Relaxed point defects in GaInN2 (C222)

Each is one defect in a periodic cell, named by the atoms that it adds and removes. Nearby atoms may have rearranged, and its site needn't be the most stable one. Unless it was free, the lattice is the bulk crystal's, which may come from another functional.

One interstitial N atom (Ga78In78N157, charge +2, atomic moments summing to 0.7 μB), loosely relaxed in r2SCAN:
313
Lattice="0 0 9.4904 -14.2358 0 0 -7.1179 -30.8288 0" pbc="T T T"
Ga -18.988 -28.608 0.002
Ga -14.242 -28.606 0.002
Ga -9.499 -28.607 0.003
In -16.618 -26.388 0.004
In -11.871 -26.383 0.004
In -7.125 -26.387 0.004
Ga -18.986 -24.159 0.004
Ga -14.249 -24.163 0.002
Ga -9.494 -24.159 0.001
Ga -16.619 -21.922 0.004
Ga -7.114 -21.927 0.005
In -4.747 -19.422 0.004
In -11.879 -16.767 0.036
In -9.474 -14.071 0.036
In -16.61 -11.416 0.005
Ga -14.248 -8.911 0.005
Ga -4.743 -8.916 0.006
Ga -11.87 -6.675 0.002
Ga -7.114 -6.672 0.004
Ga -2.379 -6.677 0.003
In -9.496 -4.451 0.003
In -14.243 -4.449 0.002
In -4.749 -4.446 0.003
Ga -11.87 -2.228 0.003
Ga -7.124 -2.227 0.001
Ga -2.378 -2.226 0.002
Ga -9.497 -0.004 0.003
Ga -4.752 -0.003 0.003
Ga -0.006 -0.003 0.003
In -9.47 -19.483 0.065
In -7.035 -16.773 0.056
In -14.318 -14.064 0.057
In -11.888 -11.354 0.063
N -20.257 -29.65 1.106
N -15.512 -29.648 1.105
N -10.767 -29.649 1.106
N -17.716 -23.101 1.104
N -12.976 -23.109 1.104
N -8.218 -23.105 1.1
N -10.754 -20.798 1.112
N -15.509 -20.741 1.112
N -6.013 -20.738 1.111
N -15.346 -10.099 1.114
N -5.852 -10.096 1.115
N -10.607 -10.039 1.115
N -13.146 -7.731 1.101
N -8.387 -7.727 1.104
N -3.647 -7.736 1.105
N -10.6 -1.186 1.106
N -5.856 -1.185 1.105
N -1.109 -1.185 1.106
N -17.806 -18.082 1.199
N -13.08 -18.083 1.211
N -8.294 -18.077 1.193
N -15.488 -15.42 1.182
N -10.677 -15.418 1.188
N -5.865 -15.418 1.182
N -13.06 -12.76 1.194
N -8.275 -12.754 1.214
N -3.549 -12.756 1.201
N -17.887 -27.56 1.274
N -13.141 -27.556 1.273
N -8.396 -27.557 1.274
N -15.349 -25.195 1.274
N -10.6 -25.19 1.273
N -5.853 -25.196 1.272
N -15.512 -5.641 1.273
N -10.765 -5.645 1.274
N -6.015 -5.639 1.275
N -12.971 -3.28 1.273
N -8.225 -3.279 1.273
N -3.48 -3.275 1.273
In -11.89 -19.491 2.318
In -14.322 -16.754 2.327
In -7.029 -14.083 2.326
In -9.467 -11.345 2.319
Ga -16.616 -28.608 2.376
Ga -11.87 -28.606 2.374
Ga -7.124 -28.607 2.376
Ga -18.988 -26.386 2.375
Ga -14.244 -26.383 2.376
Ga -9.498 -26.382 2.376
Ga -16.618 -24.16 2.375
Ga -11.873 -24.159 2.377
Ga -7.12 -24.162 2.375
In -14.254 -21.955 2.372
In -9.484 -21.972 2.393
In -18.986 -21.943 2.376
In -16.617 -19.425 2.375
In -7.105 -19.422 2.388
In -4.713 -16.751 2.407
In -9.471 -16.74 2.358
In -16.64 -14.086 2.408
In -11.881 -14.097 2.36
In -14.25 -11.416 2.388
In -4.741 -11.413 2.375
In -11.879 -8.864 2.393
In -7.108 -8.88 2.372
In -2.376 -8.895 2.376
Ga -14.245 -6.675 2.375
Ga -9.491 -6.675 2.377
Ga -4.745 -6.675 2.375
Ga -11.868 -4.454 2.376
Ga -7.121 -4.452 2.376
Ga -2.378 -4.45 2.375
Ga -14.241 -2.227 2.374
Ga -9.496 -2.228 2.375
Ga -4.752 -2.226 2.375
In -11.869 -0.003 2.376
In -7.124 -0.001 2.375
In -2.378 -0.002 2.376
N -20.091 -27.557 3.479
N -15.347 -27.557 3.478
N -10.601 -27.556 3.478
N -17.887 -25.195 3.478
N -13.143 -25.193 3.479
N -8.394 -25.193 3.479
N -10.633 -18.158 3.461
N -13.074 -15.438 3.544
N -8.277 -15.399 3.542
N -10.719 -12.681 3.466
N -12.972 -5.644 3.478
N -8.222 -5.642 3.48
N -3.478 -5.64 3.479
N -10.766 -3.278 3.478
N -6.02 -3.277 3.478
N -1.275 -3.277 3.478
N -17.718 -29.65 3.646
N -12.972 -29.648 3.645
N -8.228 -29.648 3.647
N -6.021 -23.104 3.646
N -17.723 -20.739 3.64
N -12.987 -20.748 3.642
N -8.223 -20.745 3.638
N -15.418 -18.087 3.566
N -5.93 -18.069 3.562
N -3.559 -15.419 3.606
N -15.424 -12.768 3.563
N -5.937 -12.75 3.57
N -13.136 -10.092 3.64
N -8.372 -10.088 3.643
N -3.637 -10.098 3.642
N -15.342 -7.733 3.647
N -13.139 -1.186 3.645
N -8.394 -1.185 3.644
N -3.649 -1.185 3.645
N -15.521 -23.103 3.651
N -10.774 -23.107 3.657
N -10.589 -7.729 3.657
N -5.841 -7.733 3.652
In -12.07 -17.043 4.472
In -9.28 -13.795 4.473
Ga -18.988 -28.608 4.748
Ga -14.243 -28.606 4.747
Ga -9.499 -28.606 4.748
In -16.617 -26.386 4.749
In -11.872 -26.386 4.748
Ga -18.988 -24.161 4.748
Ga -14.247 -24.158 4.748
Ga -16.625 -21.928 4.749
Ga -11.874 -21.929 4.75
Ga -7.116 -21.929 4.746
In -9.496 -19.451 4.742
In -4.741 -19.414 4.747
In -16.616 -11.424 4.747
In -11.859 -11.387 4.743
Ga -14.246 -8.909 4.746
Ga -9.486 -8.907 4.75
Ga -7.116 -6.676 4.749
Ga -2.376 -6.675 4.747
In -14.242 -4.449 4.748
In -9.495 -4.448 4.748
In -4.749 -4.448 4.748
Ga -11.87 -2.228 4.748
Ga -7.124 -2.227 4.746
Ga -2.378 -2.226 4.747
Ga -9.496 -0.004 4.748
Ga -4.752 -0.002 4.748
Ga -0.006 -0.003 4.748
In -7.126 -26.387 4.75
Ga -9.496 -24.162 4.752
In -14.28 -19.465 4.753
In -16.603 -16.767 4.768
In -7.119 -16.755 4.752
In -14.234 -14.084 4.752
In -4.751 -14.072 4.77
In -7.077 -11.371 4.754
Ga -4.736 -8.909 4.75
Ga -11.868 -6.673 4.752
N -10.67 -15.419 5.289
N -17.716 -23.108 5.848
N -12.974 -23.101 5.85
N -8.221 -23.101 5.847
N -5.998 -20.75 5.843
N -15.363 -10.087 5.845
N -13.143 -7.735 5.847
N -3.646 -7.728 5.85
N -20.257 -29.65 5.852
N -15.513 -29.649 5.851
N -10.767 -29.649 5.851
N -15.524 -20.756 5.874
N -10.761 -20.746 5.857
N -17.805 -18.08 5.946
N -8.312 -18.101 5.929
N -15.403 -15.42 5.929
N -5.952 -15.417 5.93
N -3.551 -12.757 5.949
N -13.044 -12.736 5.93
N -10.598 -10.088 5.859
N -5.835 -10.08 5.877
N -8.388 -7.734 5.851
N -10.6 -1.186 5.851
N -5.855 -1.185 5.85
N -1.109 -1.185 5.851
N -17.886 -27.558 6.019
N -13.141 -27.557 6.018
N -8.396 -27.559 6.019
N -15.346 -25.194 6.019
N -10.601 -25.196 6.019
N -5.856 -25.194 6.019
N -13.07 -18.11 5.961
N -8.285 -12.726 5.963
N -15.51 -5.642 6.019
N -10.764 -5.64 6.019
N -6.017 -5.641 6.02
N -12.971 -3.278 6.019
N -8.225 -3.277 6.018
N -3.48 -3.276 6.018
N -10.682 -15.423 6.508
Ga -16.616 -28.608 7.121
Ga -11.87 -28.606 7.12
Ga -7.124 -28.608 7.121
Ga -18.989 -26.385 7.121
Ga -14.244 -26.384 7.121
Ga -9.498 -26.385 7.122
Ga -16.615 -24.161 7.122
Ga -11.872 -24.161 7.118
Ga -7.123 -24.159 7.122
In -14.249 -21.954 7.128
In -9.493 -21.951 7.122
In -18.979 -21.949 7.122
In -11.867 -19.455 7.134
In -7.086 -19.457 7.117
In -16.62 -19.417 7.127
In -14.234 -16.738 7.122
In -4.751 -16.743 7.106
In -16.601 -14.093 7.106
In -7.121 -14.099 7.123
In -14.27 -11.38 7.115
In -9.49 -11.381 7.134
In -4.739 -11.421 7.128
In -11.87 -8.884 7.121
In -7.112 -8.881 7.129
In -2.384 -8.889 7.122
Ga -14.243 -6.678 7.121
Ga -9.493 -6.674 7.118
Ga -4.747 -6.674 7.122
Ga -11.868 -4.452 7.122
Ga -7.122 -4.452 7.12
Ga -2.377 -4.451 7.12
Ga -14.242 -2.227 7.12
Ga -9.495 -2.227 7.12
Ga -4.752 -2.226 7.12
In -11.869 -0.004 7.121
In -7.124 -0.001 7.12
In -2.378 -0.001 7.121
In -9.294 -16.998 7.395
In -12.059 -13.841 7.395
N -20.091 -27.558 8.224
N -15.346 -27.557 8.223
N -10.601 -27.556 8.224
N -17.886 -25.195 8.224
N -13.142 -25.193 8.223
N -8.393 -25.194 8.223
N -12.973 -5.642 8.223
N -8.223 -5.642 8.224
N -3.479 -5.64 8.225
N -10.766 -3.278 8.224
N -6.02 -3.277 8.223
N -1.275 -3.276 8.223
N -15.409 -18.073 8.291
N -5.925 -18.083 8.285
N -17.793 -15.418 8.286
N -15.43 -12.753 8.287
N -5.947 -12.765 8.294
N -17.718 -29.65 8.391
N -12.972 -29.648 8.391
N -8.228 -29.648 8.392
N -15.521 -23.104 8.398
N -10.769 -23.108 8.387
N -6.02 -23.101 8.392
N -17.723 -20.738 8.387
N -12.986 -20.75 8.395
N -8.224 -20.745 8.381
N -10.706 -18.154 8.385
N -13.075 -15.41 8.355
N -8.28 -15.427 8.353
N -10.649 -12.684 8.386
N -13.135 -10.091 8.382
N -8.374 -10.086 8.398
N -3.637 -10.099 8.39
N -15.343 -7.736 8.393
N -10.594 -7.727 8.387
N -5.841 -7.731 8.4
N -13.139 -1.186 8.391
N -8.394 -1.184 8.39
N -3.649 -1.185 8.39
Ga -11.876 -21.948 9.486
In -14.256 -19.425 9.488
In -16.641 -16.774 9.465
In -4.712 -14.064 9.464
In -7.102 -11.413 9.488
Ga -9.488 -8.888 9.487

One interstitial Ga atom (Ga79In78N156, charge +3), loosely relaxed in r2SCAN:
313
Lattice="0 0 9.4904 -14.2358 0 0 -7.1179 -30.8288 0" pbc="T T T"
Ga -18.981 -28.61 0.003
Ga -14.236 -28.609 0.003
Ga -9.492 -28.61 0.003
In -16.609 -26.389 0.003
In -11.864 -26.392 0.005
In -7.116 -26.392 0.003
Ga -14.237 -24.159 0.004
Ga -9.489 -24.166 0.002
Ga -11.87 -21.916 0.013
In -14.226 -19.424 0.029
In -7.012 -16.752 0.001
In -4.757 -14.046 0.032
In -16.609 -11.405 -0.001
In -7.116 -11.408 0.019
Ga -14.237 -8.914 0
Ga -9.491 -8.906 0.001
Ga -4.745 -8.914 0.003
Ga -11.866 -6.676 0.002
Ga -7.119 -6.676 0.002
Ga -2.376 -6.679 0.002
In -14.239 -4.452 0.002
In -4.747 -4.451 0.003
In -9.493 -4.449 0.001
Ga -11.867 -2.23 0.002
Ga -7.12 -2.23 0.002
Ga -2.375 -2.229 0.002
Ga -9.492 -0.006 0.002
Ga -4.747 -0.006 0.002
Ga -0.002 -0.006 0.001
N -20.252 -29.649 1.105
N -15.506 -29.648 1.105
N -10.761 -29.648 1.106
N -17.704 -23.095 1.097
N -12.961 -23.09 1.108
N -8.21 -23.09 1.087
N -15.494 -20.739 1.111
N -10.752 -20.724 1.148
N -6.005 -20.73 1.092
N -8.262 -18.11 1.126
N -15.409 -15.394 1.13
N -10.734 -15.365 1.1
N -15.348 -10.094 1.105
N -10.607 -10.097 1.094
N -5.857 -10.097 1.117
N -13.14 -7.736 1.099
N -8.394 -7.736 1.102
N -3.649 -7.737 1.102
N -10.596 -1.186 1.104
N -5.851 -1.185 1.105
N -1.105 -1.185 1.105
N -17.804 -18.086 1.154
N -5.936 -15.413 1.24
N -8.302 -12.759 1.246
N -13.037 -12.749 1.168
N -3.551 -12.746 1.2
N -17.879 -27.553 1.272
N -13.133 -27.554 1.274
N -8.389 -27.553 1.273
N -15.336 -25.188 1.273
N -10.592 -25.186 1.275
N -5.846 -25.185 1.268
N -13.048 -18.069 1.253
N -15.508 -5.646 1.272
N -10.762 -5.644 1.272
N -6.018 -5.645 1.273
N -12.969 -3.281 1.272
N -8.223 -3.279 1.272
N -3.477 -3.279 1.273
In -9.491 -16.723 2.047
In -16.62 -19.424 2.347
In -14.305 -16.726 2.345
In -4.669 -16.736 2.346
In -16.583 -14.069 2.343
Ga -16.609 -28.61 2.375
Ga -11.863 -28.61 2.375
Ga -7.117 -28.609 2.373
Ga -18.979 -26.383 2.374
Ga -14.235 -26.385 2.376
Ga -9.49 -26.385 2.376
Ga -16.604 -24.158 2.372
Ga -11.865 -24.162 2.375
Ga -7.11 -24.16 2.37
In -9.488 -21.981 2.365
In -18.974 -21.945 2.36
In -14.232 -21.94 2.376
In -11.858 -19.404 2.396
In -7.088 -19.426 2.364
In -11.894 -14.063 2.366
In -7.122 -14.089 2.399
In -14.233 -11.402 2.354
In -9.495 -11.367 2.372
In -4.745 -11.408 2.372
In -11.867 -8.882 2.366
In -7.115 -8.879 2.374
In -2.377 -8.89 2.372
Ga -14.24 -6.678 2.376
Ga -9.494 -6.677 2.375
Ga -4.746 -6.676 2.375
Ga -11.867 -4.455 2.375
Ga -7.121 -4.455 2.375
Ga -2.376 -4.455 2.374
Ga -14.239 -2.231 2.373
Ga -9.493 -2.229 2.374
Ga -4.749 -2.23 2.374
In -11.865 -0.008 2.375
In -7.119 -0.006 2.376
In -2.374 -0.008 2.376
N -20.084 -27.552 3.477
N -15.339 -27.553 3.478
N -10.594 -27.551 3.48
N -17.873 -25.188 3.476
N -13.13 -25.188 3.48
N -8.386 -25.183 3.474
N -15.432 -18.074 3.536
N -5.839 -18.12 3.512
N -13.127 -15.364 3.532
N -15.441 -12.73 3.532
N -10.716 -12.728 3.524
N -12.968 -5.646 3.477
N -8.223 -5.646 3.478
N -3.479 -5.644 3.478
N -10.763 -3.279 3.477
N -6.018 -3.28 3.477
N -1.273 -3.28 3.477
N -17.713 -29.648 3.644
N -12.967 -29.647 3.645
N -8.222 -29.647 3.644
N -15.498 -23.094 3.646
N -6.007 -23.093 3.638
N -8.198 -20.755 3.607
N -17.699 -20.75 3.622
N -10.581 -17.929 3.63
N -8.388 -15.547 3.642
N -17.766 -15.405 3.551
N -5.952 -12.77 3.563
N -13.136 -10.088 3.624
N -8.378 -10.092 3.645
N -3.646 -10.097 3.638
N -15.341 -7.739 3.646
N -10.592 -7.74 3.644
N -13.136 -1.187 3.644
N -8.39 -1.186 3.644
N -3.645 -1.187 3.644
N -10.763 -23.094 3.652
N -12.956 -20.709 3.651
N -5.846 -7.735 3.651
Ga -18.981 -28.61 4.747
Ga -14.236 -28.609 4.748
Ga -9.492 -28.61 4.748
In -16.608 -26.392 4.749
In -7.118 -26.391 4.746
Ga -18.975 -24.163 4.745
Ga -14.237 -24.162 4.749
Ga -9.488 -24.163 4.748
Ga -16.605 -21.933 4.745
Ga -11.879 -21.937 4.746
Ga -7.095 -21.937 4.746
In -9.486 -19.588 4.742
In -14.296 -19.445 4.73
In -16.606 -16.75 4.741
In -12.188 -16.75 4.745
In -6.792 -16.75 4.736
Ga -9.489 -16.743 4.74
In -4.676 -14.023 4.726
In -9.486 -13.886 4.74
In -16.607 -11.39 4.743
In -11.889 -11.378 4.744
In -7.089 -11.379 4.743
Ga -14.239 -8.908 4.745
Ga -9.492 -8.906 4.747
Ga -4.743 -8.907 4.748
Ga -11.866 -6.678 4.746
Ga -7.119 -6.677 4.749
Ga -2.375 -6.677 4.746
In -14.239 -4.452 4.746
In -9.493 -4.45 4.747
In -4.748 -4.45 4.748
Ga -11.867 -2.23 4.747
Ga -7.12 -2.23 4.747
Ga -2.375 -2.23 4.747
Ga -9.492 -0.006 4.747
Ga -4.747 -0.006 4.747
Ga -0.002 -0.007 4.747
In -11.863 -26.39 4.752
In -4.677 -19.447 4.757
In -14.3 -14.022 4.757
N -20.252 -29.648 5.85
N -17.713 -23.094 5.844
N -8.212 -23.093 5.841
N -6.019 -20.709 5.839
N -10.587 -15.55 5.841
N -10.603 -10.094 5.85
N -13.138 -7.735 5.845
N -3.644 -7.737 5.848
N -10.596 -1.186 5.849
N -5.852 -1.185 5.85
N -1.106 -1.186 5.85
N -15.506 -29.648 5.851
N -10.762 -29.649 5.851
N -12.967 -23.093 5.852
N -10.775 -20.754 5.881
N -15.51 -20.75 5.864
N -17.777 -18.074 5.948
N -8.395 -17.929 5.854
N -15.445 -15.406 5.931
N -5.851 -15.366 5.949
N -13.027 -12.77 5.921
N -15.336 -10.096 5.854
N -5.846 -10.088 5.866
N -8.392 -7.74 5.85
N -17.88 -27.554 6.018
N -13.134 -27.552 6.02
N -8.389 -27.552 6.016
N -15.34 -25.187 6.018
N -10.592 -25.183 6.022
N -5.847 -25.188 6.014
N -13.132 -18.119 5.974
N -8.261 -12.729 5.961
N -3.536 -12.731 5.953
N -15.508 -5.645 6.017
N -10.762 -5.646 6.017
N -6.017 -5.646 6.019
N -12.968 -3.281 6.017
N -8.222 -3.279 6.017
N -3.477 -3.279 6.018
Ga -16.609 -28.61 7.12
Ga -11.864 -28.61 7.12
Ga -7.118 -28.609 7.118
Ga -18.981 -26.386 7.119
Ga -14.237 -26.383 7.122
Ga -9.49 -26.386 7.121
Ga -16.609 -24.158 7.12
Ga -11.867 -24.159 7.124
Ga -7.111 -24.164 7.119
In -9.489 -21.982 7.127
In -18.979 -21.941 7.114
In -14.238 -21.946 7.129
In -16.589 -19.423 7.138
In -11.891 -19.429 7.122
In -7.12 -19.404 7.091
In -14.306 -16.735 7.136
In -4.672 -16.725 7.137
In -16.628 -14.072 7.14
In -11.854 -14.089 7.082
In -7.084 -14.066 7.118
In -14.233 -11.408 7.113
In -9.48 -11.37 7.117
In -4.744 -11.402 7.13
In -11.867 -8.878 7.118
In -7.115 -8.883 7.126
In -2.37 -8.889 7.12
Ga -14.239 -6.677 7.121
Ga -9.492 -6.677 7.12
Ga -4.745 -6.678 7.121
Ga -11.866 -4.456 7.12
Ga -7.12 -4.455 7.12
Ga -2.375 -4.455 7.119
Ga -14.239 -2.231 7.119
Ga -9.493 -2.229 7.119
Ga -4.749 -2.229 7.119
In -11.865 -0.007 7.12
In -7.12 -0.007 7.122
In -2.374 -0.008 7.121
In -9.485 -16.723 7.44
N -20.085 -27.554 8.223
N -15.339 -27.552 8.223
N -10.594 -27.552 8.224
N -17.878 -25.189 8.221
N -13.131 -25.186 8.226
N -8.386 -25.187 8.221
N -5.926 -18.069 8.233
N -13.04 -15.412 8.243
N -10.679 -12.76 8.24
N -12.967 -5.645 8.223
N -8.223 -5.645 8.223
N -3.477 -5.644 8.223
N -10.763 -3.279 8.221
N -6.018 -3.28 8.222
N -1.273 -3.28 8.222
N -8.225 -20.724 8.341
N -15.404 -18.085 8.331
N -15.431 -12.744 8.284
N -5.943 -12.75 8.314
N -17.713 -29.648 8.39
N -12.967 -29.647 8.39
N -8.222 -29.647 8.389
N -15.507 -23.096 8.394
N -10.766 -23.091 8.407
N -6.015 -23.089 8.383
N -17.716 -20.737 8.376
N -12.972 -20.731 8.398
N -10.716 -18.111 8.359
N -8.244 -15.365 8.387
N -3.567 -15.396 8.353
N -13.126 -10.097 8.374
N -8.375 -10.098 8.398
N -3.635 -10.094 8.385
N -15.336 -7.738 8.392
N -10.591 -7.736 8.392
N -5.845 -7.736 8.396
N -13.136 -1.186 8.388
N -8.39 -1.187 8.39
N -3.645 -1.187 8.389
In -14.221 -14.045 9.448
Ga -18.976 -24.158 9.488
Ga -16.606 -21.92 9.489
Ga -7.107 -21.915 9.478
In -9.49 -19.477 9.489
In -4.749 -19.423 9.459
In -16.606 -16.751 9.487
In -11.967 -16.751 9.483
In -9.489 -13.987 9.489
In -11.862 -11.406 9.468
